Relaxed structures: Fm-3m Pt(110) on Pnnm InS(100)

4 cells of Pt(110) on 1 of InS(100), with [001] along [001]; the film is strained by +0.5% and −3.9% in the plane and +2.7% along its normal. The learned potential PET-MAD placed the film on the substrate, for up to three pairs of terminations. DFT then relaxed up to 6 Å on each side of the interface, with the rest of the substrate held and the rest of the film rigid, and the same atoms of each slab alone.

The interface (20 In, 36 Pt and 20 S atoms), relaxed in r2SCAN+rVV10:
76
Lattice="3.9544 0 0 0 10.6999 0 0 0 50.4" pbc="T T F"
S 0.004 6.6 7.129
In 1.982 6.918 8.462
S 1.981 9.19 9.614
In 1.972 4.712 10.328
In 0.004 9.355 11.17
S 3.949 3.404 11.332
S 0.005 6.921 11.989
In 3.954 1.146 12.468
In 1.982 6.64 13.601
S 1.977 1.636 14.03
S 1.977 9.064 14.199
In 1.977 4.075 14.675
In 0 9.425 15.799
S 0 3.714 16.274
S 0 6.986 16.443
In 0 1.275 16.919
In 1.977 6.625 18.042
S 1.977 1.636 18.518
S 1.977 9.064 18.687
In 1.977 4.075 19.162
In 0 9.425 20.286
S 0 3.714 20.762
S 0 6.986 20.931
In 0 1.275 21.406
In 1.977 6.625 22.53
S 1.977 1.636 23.005
S 1.977 9.064 23.175
In 1.977 4.075 23.65
In 0 9.425 24.774
S 3.952 3.734 25.226
S 3.946 6.973 25.403
In 3.943 1.314 25.901
In 1.968 6.432 26.953
S 1.965 1.681 27.504
S 1.937 8.633 28.148
In 1.959 4.071 28.488
In 3.894 10.399 28.997
S 3.939 3.721 30.051
In 2.069 7.913 30.56
S 1.778 0.787 31.191
Pt 0.088 9.933 31.735
Pt 3.926 2.048 31.896
Pt 0.085 4.686 32.14
Pt 0.097 7.283 32.096
Pt 2.058 3.33 33.419
Pt 2.106 8.723 33.391
Pt 2.111 0.659 33.469
Pt 2.068 6.026 33.471
Pt 0.134 10.019 34.835
Pt 0.115 2.035 34.865
Pt 0.098 4.692 34.863
Pt 0.114 7.363 34.893
Pt 2.095 0.679 36.234
Pt 2.087 3.36 36.3
Pt 2.081 6.036 36.301
Pt 2.099 8.711 36.28
Pt 0.11 2.029 37.706
Pt 0.11 4.704 37.706
Pt 0.11 7.379 37.706
Pt 0.11 10.054 37.706
Pt 2.087 0.69 39.11
Pt 2.087 3.365 39.11
Pt 2.087 6.04 39.11
Pt 2.087 8.715 39.11
Pt 0.11 2.026 40.533
Pt 0.11 4.701 40.533
Pt 0.11 7.376 40.533
Pt 0.11 10.051 40.533
Pt 2.09 0.685 42.041
Pt 2.09 3.36 42.041
Pt 2.09 6.035 42.041
Pt 2.09 8.71 42.041
Pt 0.114 2.02 43.272
Pt 0.114 4.695 43.272
Pt 0.114 7.37 43.272
Pt 0.114 10.045 43.272

The slab of Pnnm InS(100) alone (20 In and 20 S atoms), relaxed in r2SCAN+rVV10:
40
Lattice="3.9544 0 0 0 10.6999 0 0 0 38.4" pbc="T T F"
S 0.004 6.6 6.58
In 1.982 6.918 7.914
S 1.981 9.19 9.066
In 1.972 4.712 9.779
In 0.004 9.355 10.622
S 3.949 3.404 10.784
S 0.005 6.921 11.441
In 3.954 1.146 11.92
In 1.982 6.64 13.052
S 1.977 1.636 13.482
S 1.977 9.064 13.651
In 1.977 4.075 14.126
In 0 9.425 15.25
S 0 3.714 15.726
S 0 6.986 15.895
In 0 1.275 16.37
In 1.977 6.625 17.494
S 1.977 1.636 17.969
S 1.977 9.064 18.139
In 1.977 4.075 18.614
In 0 9.425 19.738
S 0 3.714 20.213
S 0 6.986 20.382
In 0 1.275 20.858
In 1.977 6.625 21.982
S 1.977 1.636 22.457
S 1.977 9.064 22.626
In 1.977 4.075 23.102
In 0 9.425 24.225
S 0 3.725 24.68
S 3.953 7.01 24.93
In 0.001 1.298 25.319
In 1.976 6.517 26.497
S 1.978 1.607 26.917
S 1.971 8.779 27.618
In 1.977 4.019 27.789
In 3.946 10.084 28.612
S 0 3.844 29.322
In 0 1.565 30.498
S 1.977 1.326 31.844

The strained slab of Fm-3m Pt(110) alone (36 Pt atoms), relaxed in r2SCAN+rVV10:
36
Lattice="3.9544 0 0 0 10.6999 0 0 0 25.6" pbc="T T F"
Pt 0.086 2.04 7.264
Pt 0.086 4.715 7.264
Pt 0.086 7.39 7.264
Pt 0.086 10.065 7.264
Pt 2.062 0.704 8.492
Pt 2.062 3.378 8.492
Pt 2.062 6.053 8.492
Pt 2.062 8.729 8.492
Pt 0.084 2.043 9.988
Pt 0.084 4.718 9.988
Pt 0.084 7.393 9.988
Pt 0.084 10.068 9.988
Pt 2.061 0.707 11.392
Pt 2.061 3.382 11.392
Pt 2.061 6.057 11.392
Pt 2.061 8.732 11.392
Pt 0.084 2.046 12.806
Pt 0.084 4.721 12.806
Pt 0.084 7.396 12.806
Pt 0.084 10.071 12.806
Pt 2.06 0.707 14.21
Pt 2.06 3.382 14.21
Pt 2.06 6.057 14.21
Pt 2.06 8.732 14.21
Pt 0.083 2.043 15.633
Pt 0.083 4.718 15.633
Pt 0.083 7.393 15.633
Pt 0.083 10.068 15.633
Pt 2.063 0.701 17.141
Pt 2.063 3.376 17.141
Pt 2.063 6.051 17.141
Pt 2.063 8.726 17.141
Pt 0.087 2.037 18.372
Pt 0.087 4.712 18.372
Pt 0.087 7.387 18.372
Pt 0.087 10.062 18.372
